Relaxed point defects in PAs3B4 (Pmc21)

Each is one defect in a periodic cell, named by the atoms that it adds and removes. Nearby atoms may have rearranged, and its site needn't be the most stable one. Unless it was free, the lattice is the bulk crystal's, which may come from another functional.

P in place of one B atom (As48B63P17, charge +2), loosely relaxed in r2SCAN:
128
Lattice="-6.6573 0 10.9515 -6.6573 0 -10.9515 -6.6573 -11.5275 0" pbc="T T T"
B -6.658 -1.933 -8.96
B -11.574 -10.634 -8.882
B -9.944 -7.589 -8.868
B -8.38 -4.824 -8.875
P -9.974 -5.753 -8.198
As -8.324 -2.878 -8.201
As -6.657 -0.007 -8.192
As -11.473 -8.731 -8.13
B -9.983 -5.771 -6.242
B -13.316 -11.465 -6.131
B -11.705 -8.669 -6.093
B -8.26 -2.904 -6.139
P -13.314 -9.617 -5.468
As -9.969 -9.639 -5.458
As -11.641 -6.707 -5.466
As -8.321 -6.712 -5.477
As -9.984 -3.858 -5.469
P -6.658 -3.839 -5.48
As -8.324 -0.954 -5.473
As -4.993 -0.954 -5.473
B -13.314 -9.597 -3.475
B -13.314 -3.826 -3.467
B -6.657 -3.821 -3.488
B -16.636 -9.689 -3.372
B -9.991 -9.689 -3.37
B -15.042 -6.695 -3.389
B -11.587 -6.694 -3.388
B -8.39 -6.692 -3.4
B -9.987 -3.915 -3.377
B -11.585 -0.932 -3.392
B -8.385 -0.932 -3.396
B -4.928 -0.933 -3.395
As -8.331 -8.648 -2.75
As -6.658 -5.753 -2.752
As -14.981 -8.647 -2.727
As -11.648 -8.646 -2.727
As -13.315 -5.759 -2.722
P -9.988 -5.76 -2.731
As -11.646 -2.879 -2.721
As -8.325 -2.881 -2.731
As -4.989 -2.881 -2.729
P -9.984 -0.004 -2.728
As -6.657 -0.003 -2.727
P -3.33 -0.005 -2.727
B -16.637 -11.517 -0.771
B -9.992 -11.517 -0.77
B -9.993 -5.746 -0.772
B -14.914 -8.629 -0.665
B -11.718 -8.628 -0.665
B -8.29 -8.637 -0.685
B -13.315 -5.831 -0.659
B -6.658 -5.798 -0.685
B -11.711 -2.856 -0.661
B -8.259 -2.853 -0.668
B -5.056 -2.854 -0.667
B -6.657 -0.068 -0.663
P -6.66 -7.684 -0.189
As -18.304 -10.585 -0.008
As -14.976 -10.58 -0.002
As -11.653 -10.58 -0.001
As -8.325 -10.584 -0.007
As -16.634 -7.661 -0.007
P -13.316 -7.684 -0.005
As -9.999 -7.66 -0.008
As -14.976 -4.808 -0.001
As -11.655 -4.809 -0.001
As -8.331 -4.805 -0.011
As -4.986 -4.806 -0.008
P -13.315 -1.923 -0.001
As -9.986 -1.902 0.002
P -6.658 -1.921 -0.004
As -3.33 -1.902 0.003
B -13.315 -7.686 1.986
P -6.653 -7.704 2.002
B -6.658 -1.932 1.99
B -15.039 -10.602 2.075
B -11.59 -10.601 2.076
B -8.396 -10.633 2.069
B -10.027 -7.589 2.082
B -11.594 -4.824 2.077
B -8.418 -4.808 2.066
B -4.899 -4.808 2.069
B -9.991 -1.851 2.092
B -3.324 -1.851 2.092
P -9.971 -0.019 2.749
P -3.342 -0.018 2.748
As -14.957 -8.655 2.752
As -11.671 -8.653 2.753
As -8.496 -8.729 2.818
As -13.315 -5.761 2.751
P -9.999 -5.753 2.753
As -6.659 -5.583 2.815
As -11.649 -2.878 2.751
As -8.331 -2.862 2.754
As -4.985 -2.861 2.755
As -6.657 -0.005 2.751
B -9.992 -5.771 4.709
B -9.987 -0.02 4.708
B -3.33 -0.02 4.708
B -13.316 -11.464 4.817
B -14.913 -8.666 4.818
B -11.715 -8.667 4.818
B -13.316 -5.693 4.815
B -11.713 -2.904 4.812
B -8.263 -2.904 4.819
B -5.053 -2.903 4.819
B -8.265 -8.67 4.856
B -6.659 -5.688 4.863
P -13.314 -9.61 5.476
As -10 -9.639 5.493
As -11.654 -6.712 5.474
As -8.334 -6.707 5.485
As -9.989 -3.859 5.482
P -6.658 -3.824 5.496
As -8.322 -0.951 5.481
As -4.994 -0.951 5.481
B -13.314 -9.601 7.469
B -11.581 -6.693 7.553
B -9.984 -3.915 7.575
B -8.386 -0.933 7.559
As -11.64 -8.649 8.202
P -9.985 -5.76 8.221
As -8.326 -2.88 8.23
As -6.657 -0.002 8.227
B -9.981 -5.746 10.18
B -11.684 -8.637 10.266
B -8.262 -2.856 10.291
B -6.657 -0.07 10.292

P in place of one B atom (As48B63P17, charge +1, atomic moments summing to 0.5 μB), loosely relaxed in r2SCAN:
128
Lattice="-6.6573 0 10.9515 -6.6573 0 -10.9515 -6.6573 -11.5275 0" pbc="T T T"
B -6.655 -1.938 -8.956
B -11.597 -10.606 -8.886
B -9.981 -7.587 -8.871
B -8.376 -4.827 -8.872
As -11.576 -8.677 -8.173
P -9.976 -5.748 -8.2
As -8.326 -2.879 -8.201
As -6.663 -0.011 -8.195
B -9.982 -5.771 -6.242
B -13.317 -11.465 -6.132
B -11.727 -8.657 -6.117
B -8.259 -2.905 -6.139
P -13.32 -9.615 -5.47
As -9.99 -9.627 -5.473
As -11.644 -6.702 -5.462
As -8.32 -6.712 -5.476
As -9.984 -3.859 -5.467
P -6.655 -3.839 -5.481
As -8.325 -0.955 -5.473
As -4.995 -0.954 -5.474
B -13.311 -9.598 -3.476
B -13.313 -3.814 -3.452
B -6.652 -3.825 -3.49
B -16.631 -9.701 -3.385
B -9.995 -9.688 -3.384
B -15.038 -6.696 -3.39
B -11.581 -6.693 -3.384
B -8.384 -6.695 -3.397
B -9.982 -3.918 -3.371
B -11.583 -0.934 -3.389
B -8.383 -0.937 -3.393
B -4.929 -0.933 -3.396
As -8.333 -8.656 -2.754
As -6.649 -5.755 -2.751
As -14.98 -8.65 -2.73
As -11.646 -8.646 -2.724
As -13.312 -5.756 -2.719
P -9.979 -5.764 -2.723
As -11.64 -2.88 -2.713
As -8.319 -2.886 -2.724
As -4.987 -2.881 -2.727
P -9.982 -0.009 -2.727
As -6.657 -0.002 -2.724
P -3.332 -0.003 -2.73
B -16.637 -11.524 -0.77
B -9.991 -11.52 -0.772
B -9.977 -5.753 -0.76
B -14.911 -8.627 -0.667
B -11.705 -8.628 -0.66
B -8.271 -8.646 -0.694
B -13.309 -5.832 -0.656
B -6.639 -5.818 -0.69
B -11.705 -2.861 -0.654
B -8.25 -2.866 -0.659
B -5.052 -2.856 -0.664
B -6.656 -0.07 -0.659
P -6.622 -7.714 -0.231
As -18.305 -10.584 -0.015
As -14.979 -10.579 -0.002
As -11.651 -10.581 0
As -8.328 -10.589 -0.004
As -16.638 -7.664 -0.013
P -13.311 -7.687 -0.003
As -9.976 -7.67 0.003
As -14.973 -4.811 0.002
As -11.644 -4.816 0.004
As -8.307 -4.822 0.006
As -4.984 -4.806 0
P -13.312 -1.925 0.002
As -9.979 -1.908 0.006
P -6.654 -1.922 0
As -3.33 -1.902 0.005
P -6.78 -7.629 1.936
B -13.326 -7.691 1.99
B -6.657 -1.927 1.994
B -8.412 -10.659 2.073
B -15.049 -10.594 2.075
B -11.593 -10.604 2.078
B -10.018 -7.612 2.096
B -11.575 -4.835 2.082
B -8.392 -4.799 2.086
B -4.888 -4.781 2.08
B -9.994 -1.837 2.096
B -3.329 -1.848 2.093
As -14.984 -8.645 2.747
P -9.99 0.001 2.745
P -3.347 -0.029 2.746
As -8.51 -8.785 2.837
As -11.676 -8.655 2.751
As -13.308 -5.763 2.751
P -9.972 -5.767 2.753
As -11.643 -2.884 2.751
As -8.333 -2.852 2.759
As -4.978 -2.85 2.755
As -6.663 0 2.75
As -6.619 -5.527 2.859
B -9.983 -5.775 4.709
B -9.994 -0.012 4.704
B -3.331 -0.023 4.705
B -13.318 -11.462 4.816
B -14.922 -8.665 4.812
B -11.717 -8.671 4.816
B -13.312 -5.695 4.815
B -11.71 -2.905 4.812
B -8.264 -2.896 4.825
B -5.053 -2.899 4.823
B -8.278 -8.684 4.86
B -6.651 -5.657 4.886
P -13.32 -9.609 5.471
As -9.999 -9.644 5.492
As -11.648 -6.715 5.47
As -8.323 -6.711 5.483
As -9.986 -3.86 5.483
P -6.659 -3.812 5.517
As -8.328 -0.945 5.481
As -4.995 -0.95 5.483
B -13.313 -9.603 7.462
B -11.575 -6.698 7.547
B -9.982 -3.917 7.576
B -8.388 -0.93 7.559
As -11.623 -8.662 8.178
P -9.982 -5.762 8.221
As -8.329 -2.877 8.236
As -6.657 -0.003 8.226
B -11.666 -8.651 10.221
B -9.979 -5.747 10.182
B -8.261 -2.857 10.296
B -6.659 -0.073 10.292

As in place of one B atom (As49B63P16, charge +2), loosely relaxed in r2SCAN:
128
Lattice="-6.6573 0 10.9515 -6.6573 0 -10.9515 -6.6573 -11.5275 0" pbc="T T T"
B -6.658 -1.931 -8.959
B -11.564 -10.644 -8.881
B -9.934 -7.592 -8.866
B -8.382 -4.825 -8.875
P -9.977 -5.754 -8.197
As -8.324 -2.879 -8.201
As -6.657 -0.004 -8.191
As -11.424 -8.759 -8.109
B -9.983 -5.772 -6.242
B -13.315 -11.466 -6.13
B -11.695 -8.675 -6.085
B -8.261 -2.904 -6.14
P -13.314 -9.618 -5.47
As -11.64 -6.708 -5.467
As -8.321 -6.712 -5.479
As -9.985 -3.858 -5.469
P -6.658 -3.836 -5.483
As -8.324 -0.954 -5.472
As -4.992 -0.954 -5.472
As -9.964 -9.643 -5.45
B -13.314 -9.597 -3.476
B -13.315 -3.822 -3.46
B -6.657 -3.816 -3.494
B -16.634 -9.694 -3.373
B -9.993 -9.693 -3.37
B -15.043 -6.694 -3.388
B -11.586 -6.694 -3.388
B -8.391 -6.691 -3.402
B -9.987 -3.915 -3.376
B -11.585 -0.932 -3.39
B -8.384 -0.933 -3.395
B -4.929 -0.933 -3.394
As -8.337 -8.651 -2.76
As -6.658 -5.746 -2.762
As -14.98 -8.647 -2.728
As -11.649 -8.646 -2.727
As -13.315 -5.759 -2.722
P -9.987 -5.76 -2.73
As -11.645 -2.878 -2.719
As -8.326 -2.881 -2.731
As -4.989 -2.881 -2.73
P -9.984 -0.007 -2.727
As -6.657 -0.002 -2.726
P -3.33 -0.007 -2.726
B -16.637 -11.518 -0.77
B -9.993 -11.517 -0.769
B -9.992 -5.746 -0.77
B -14.914 -8.628 -0.666
B -11.718 -8.628 -0.666
B -8.294 -8.638 -0.7
B -13.315 -5.829 -0.66
B -6.658 -5.793 -0.701
B -11.711 -2.856 -0.66
B -8.259 -2.853 -0.668
B -5.056 -2.853 -0.667
B -6.657 -0.068 -0.663
P -6.661 -7.683 -0.251
As -18.304 -10.584 -0.009
As -14.976 -10.58 -0.003
As -11.654 -10.579 -0.003
As -8.326 -10.583 -0.007
As -16.635 -7.663 -0.008
P -13.316 -7.683 -0.006
As -9.999 -7.661 -0.008
As -14.977 -4.808 0
As -11.655 -4.809 0
As -8.329 -4.805 -0.01
As -4.988 -4.806 -0.009
P -13.315 -1.922 0.001
As -9.986 -1.903 0.002
P -6.658 -1.921 -0.004
As -3.329 -1.903 0.002
B -13.315 -7.685 1.985
As -6.654 -7.708 2.006
B -6.658 -1.93 1.99
B -15.037 -10.603 2.074
B -11.59 -10.602 2.075
B -8.407 -10.642 2.07
B -10.037 -7.59 2.084
B -11.592 -4.825 2.077
B -8.42 -4.796 2.069
B -4.897 -4.796 2.072
B -9.991 -1.852 2.091
B -3.325 -1.852 2.091
P -9.966 -0.026 2.748
P -3.347 -0.026 2.747
As -8.544 -8.754 2.839
As -14.949 -8.654 2.752
As -11.679 -8.652 2.751
As -13.315 -5.76 2.751
P -9.997 -5.753 2.754
As -6.66 -5.532 2.837
As -11.649 -2.878 2.752
As -8.334 -2.855 2.756
As -4.982 -2.854 2.755
As -6.656 -0.004 2.752
B -9.992 -5.772 4.709
B -9.985 -0.022 4.709
B -3.331 -0.023 4.708
B -13.316 -11.463 4.817
B -14.911 -8.667 4.818
B -11.715 -8.667 4.818
B -13.316 -5.692 4.814
B -11.712 -2.903 4.812
B -8.264 -2.902 4.822
B -5.052 -2.902 4.821
B -8.274 -8.674 4.865
B -6.659 -5.678 4.874
P -13.313 -9.61 5.476
As -10.003 -9.645 5.499
As -11.654 -6.712 5.472
As -8.334 -6.707 5.485
As -9.989 -3.859 5.483
P -6.658 -3.818 5.507
As -8.321 -0.951 5.484
As -4.996 -0.951 5.483
B -13.314 -9.601 7.468
B -11.581 -6.692 7.549
B -9.985 -3.916 7.575
B -8.386 -0.932 7.562
As -11.633 -8.652 8.192
P -9.986 -5.761 8.222
As -8.329 -2.879 8.233
As -6.657 -0.001 8.227
B -11.682 -8.639 10.25
B -9.982 -5.747 10.182
B -8.261 -2.856 10.292
B -6.657 -0.069 10.293

As in place of one B atom (As49B63P16, charge +1, atomic moments summing to 0.5 μB), loosely relaxed in r2SCAN:
128
Lattice="-6.6573 0 10.9515 -6.6573 0 -10.9515 -6.6573 -11.5275 0" pbc="T T T"
B -6.657 -1.934 -8.954
B -11.571 -10.629 -8.879
B -9.952 -7.598 -8.863
B -8.385 -4.828 -8.871
P -9.983 -5.755 -8.197
As -8.328 -2.879 -8.204
As -6.659 -0.004 -8.196
As -11.47 -8.741 -8.118
B -9.986 -5.772 -6.241
B -13.316 -11.466 -6.132
B -11.703 -8.672 -6.092
B -8.262 -2.904 -6.144
P -13.316 -9.616 -5.467
As -9.978 -9.64 -5.457
As -11.646 -6.707 -5.462
As -8.323 -6.712 -5.481
As -9.986 -3.858 -5.467
P -6.657 -3.835 -5.491
As -8.324 -0.955 -5.474
As -4.994 -0.955 -5.474
B -13.313 -9.599 -3.474
B -6.656 -3.814 -3.507
B -16.63 -9.704 -3.385
B -9.997 -9.699 -3.385
B -15.043 -6.695 -3.385
B -11.584 -6.694 -3.383
B -8.388 -6.694 -3.404
B -9.986 -3.917 -3.372
B -13.315 -3.81 -3.443
B -11.584 -0.933 -3.387
B -8.384 -0.936 -3.395
B -4.928 -0.935 -3.395
As -8.345 -8.66 -2.77
As -6.655 -5.739 -2.77
As -14.981 -8.651 -2.729
As -11.646 -8.648 -2.726
As -13.314 -5.757 -2.717
P -9.982 -5.762 -2.725
As -11.641 -2.876 -2.709
As -8.322 -2.884 -2.73
As -4.991 -2.882 -2.73
P -9.982 -0.009 -2.725
As -6.657 -0.004 -2.724
P -3.332 -0.007 -2.726
B -16.637 -11.523 -0.768
B -9.991 -11.52 -0.769
B -9.983 -5.749 -0.763
B -14.914 -8.628 -0.666
B -11.709 -8.627 -0.663
B -8.292 -8.647 -0.724
B -13.314 -5.831 -0.655
B -6.652 -5.8 -0.719
B -11.707 -2.858 -0.652
B -8.255 -2.862 -0.664
B -5.056 -2.859 -0.665
B -6.656 -0.07 -0.659
P -6.646 -7.7 -0.374
As -18.3 -10.58 -0.009
As -14.977 -10.58 -0.002
As -11.651 -10.58 -0.001
As -8.329 -10.58 -0.006
As -16.639 -7.668 -0.008
P -13.314 -7.687 -0.004
As -9.983 -7.669 -0.003
As -14.979 -4.812 0.004
As -11.649 -4.814 0.004
As -8.314 -4.813 0
As -4.996 -4.81 0
P -13.314 -1.922 0.005
As -9.981 -1.905 0.006
P -6.656 -1.923 -0.001
As -3.332 -1.903 0.006
B -13.318 -7.69 1.987
As -6.691 -7.667 1.956
B -6.658 -1.929 1.994
B -15.041 -10.599 2.076
B -11.59 -10.6 2.078
B -8.41 -10.644 2.075
B -10.026 -7.603 2.093
B -11.584 -4.831 2.082
B -8.408 -4.788 2.084
B -4.901 -4.786 2.084
B -9.989 -1.844 2.095
B -3.329 -1.847 2.093
As -14.961 -8.648 2.747
As -11.676 -8.648 2.749
As -13.314 -5.763 2.749
As -11.645 -2.881 2.749
P -9.976 -0.017 2.744
As -6.658 -0.003 2.75
P -3.343 -0.026 2.744
P -9.984 -5.759 2.754
As -8.338 -2.852 2.759
As -4.978 -2.852 2.757
As -8.541 -8.776 2.858
As -6.65 -5.48 2.887
B -9.986 -5.773 4.711
B -9.989 -0.018 4.705
B -3.33 -0.023 4.705
B -13.316 -11.463 4.816
B -14.917 -8.668 4.814
B -11.714 -8.67 4.815
B -13.315 -5.694 4.812
B -11.71 -2.904 4.808
B -8.263 -2.898 4.827
B -5.054 -2.899 4.826
B -8.28 -8.681 4.871
B -6.657 -5.653 4.902
P -13.316 -9.61 5.472
As -9.998 -9.647 5.499
As -11.651 -6.714 5.469
As -8.327 -6.709 5.489
As -9.987 -3.859 5.484
P -6.659 -3.809 5.53
As -8.325 -0.947 5.485
As -4.994 -0.949 5.485
B -13.313 -9.603 7.463
B -11.579 -6.696 7.546
B -9.985 -3.917 7.578
B -8.387 -0.931 7.563
As -11.62 -8.663 8.177
P -9.987 -5.763 8.225
As -8.332 -2.876 8.242
As -6.657 -0.001 8.23
B -11.667 -8.649 10.218
B -9.986 -5.748 10.187
B -8.263 -2.857 10.299
B -6.657 -0.068 10.297

B in place of one As atom (As47B65P16, charge -1, atomic moments summing to 0.7 μB), loosely relaxed in r2SCAN:
128
Lattice="-6.6573 0 10.9515 -6.6573 0 -10.9515 -6.6573 -11.5275 0" pbc="T T T"
B -6.653 -1.912 -8.952
B -8.405 -4.861 -8.873
B -11.585 -10.377 -8.796
B -10.183 -7.741 -8.784
As -13.287 -11.47 -8.198
B -11.656 -8.613 -8.183
P -10.018 -5.816 -8.207
As -8.328 -2.882 -8.202
B -11.717 -8.688 -6.382
B -9.998 -5.79 -6.253
B -13.321 -11.457 -6.139
B -8.265 -2.909 -6.138
P -13.289 -9.586 -5.519
As -10.017 -9.603 -5.51
As -11.654 -6.757 -5.521
As -8.329 -6.721 -5.48
As -9.99 -3.87 -5.476
P -6.66 -3.843 -5.474
As -8.324 -0.947 -5.475
As -4.995 -0.944 -5.48
B -13.307 -9.587 -3.51
B -13.314 -3.833 -3.483
B -6.658 -3.835 -3.477
B -16.643 -9.68 -3.387
B -9.987 -9.677 -3.401
B -15.045 -6.697 -3.402
B -11.585 -6.707 -3.427
B -8.384 -6.699 -3.401
B -9.986 -3.922 -3.382
B -11.585 -0.93 -3.393
B -8.388 -0.93 -3.395
B -4.927 -0.932 -3.4
P -16.646 -11.523 -2.721
As -13.313 -11.52 -2.734
P -9.985 -11.523 -2.735
As -14.979 -8.649 -2.731
As -11.645 -8.649 -2.733
As -8.323 -8.65 -2.725
As -13.311 -5.771 -2.735
P -9.99 -5.773 -2.738
As -6.658 -5.772 -2.717
As -11.646 -2.883 -2.725
As -8.326 -2.884 -2.723
As -4.99 -2.883 -2.725
B -16.653 -11.498 -0.758
B -9.983 -11.51 -0.773
B -9.986 -5.754 -0.775
B -14.93 -8.617 -0.661
B -11.712 -8.621 -0.666
B -8.244 -8.619 -0.653
B -13.314 -5.834 -0.665
B -11.711 -2.856 -0.661
B -8.262 -2.859 -0.659
B -5.054 -2.861 -0.661
B -6.658 -0.063 -0.665
B -6.651 -5.847 -0.646
As -14.978 -10.574 0.006
As -11.65 -10.577 0
As -8.32 -10.576 0.009
As -16.668 -7.684 0.044
P -13.32 -7.69 0.001
As -9.98 -7.669 0.005
P -6.626 -7.707 0.042
As -14.983 -4.822 0.001
As -11.649 -4.815 -0.001
As -8.319 -4.821 0.004
As -4.991 -4.818 0.008
P -13.31 -1.913 0.007
As -9.989 -1.892 0.009
P -6.658 -1.921 0
As -3.328 -1.9 0.003
As -18.3 -10.539 0.05
B -13.335 -7.705 1.996
B -6.658 -1.933 1.996
B -15.044 -10.591 2.086
B -11.586 -10.598 2.08
B -8.384 -10.595 2.089
B -6.46 -7.823 2.069
B -9.965 -7.618 2.099
B -8.372 -4.851 2.082
B -11.585 -4.832 2.079
B -4.932 -4.844 2.087
B -9.998 -1.817 2.102
B -3.331 -1.848 2.098
P -9.985 -11.522 2.749
As -15.036 -8.633 2.743
As -11.648 -8.642 2.746
As -8.269 -8.633 2.741
As -13.32 -5.767 2.748
P -9.982 -5.764 2.745
As -8.329 -2.876 2.75
P -16.672 -11.466 2.753
As -13.318 -11.523 2.75
As -6.636 -5.813 2.75
As -11.65 -2.869 2.751
As -4.993 -2.885 2.75
B -9.986 -5.781 4.704
B -9.984 -0.006 4.706
B -3.332 -0.016 4.706
B -13.316 -11.464 4.814
B -14.924 -8.681 4.802
B -11.713 -8.675 4.809
B -8.257 -8.679 4.8
B -13.321 -5.701 4.813
B -6.65 -5.706 4.807
B -11.714 -2.904 4.815
B -8.259 -2.907 4.814
B -5.056 -2.909 4.812
P -13.321 -9.605 5.47
As -9.983 -9.624 5.474
As -11.653 -6.715 5.472
As -8.321 -6.719 5.47
As -9.987 -3.863 5.48
P -6.657 -3.847 5.474
As -4.995 -0.95 5.479
As -8.325 -0.946 5.478
B -13.313 -9.593 7.463
B -11.586 -6.697 7.549
B -9.985 -3.921 7.576
B -8.381 -0.929 7.557
As -13.309 -11.52 8.237
As -11.645 -8.647 8.218
P -9.987 -5.771 8.228
As -8.323 -2.884 8.229
B -9.991 -5.767 10.19
B -11.709 -8.618 10.262
B -8.257 -2.858 10.293
B -6.643 -0.05 10.307
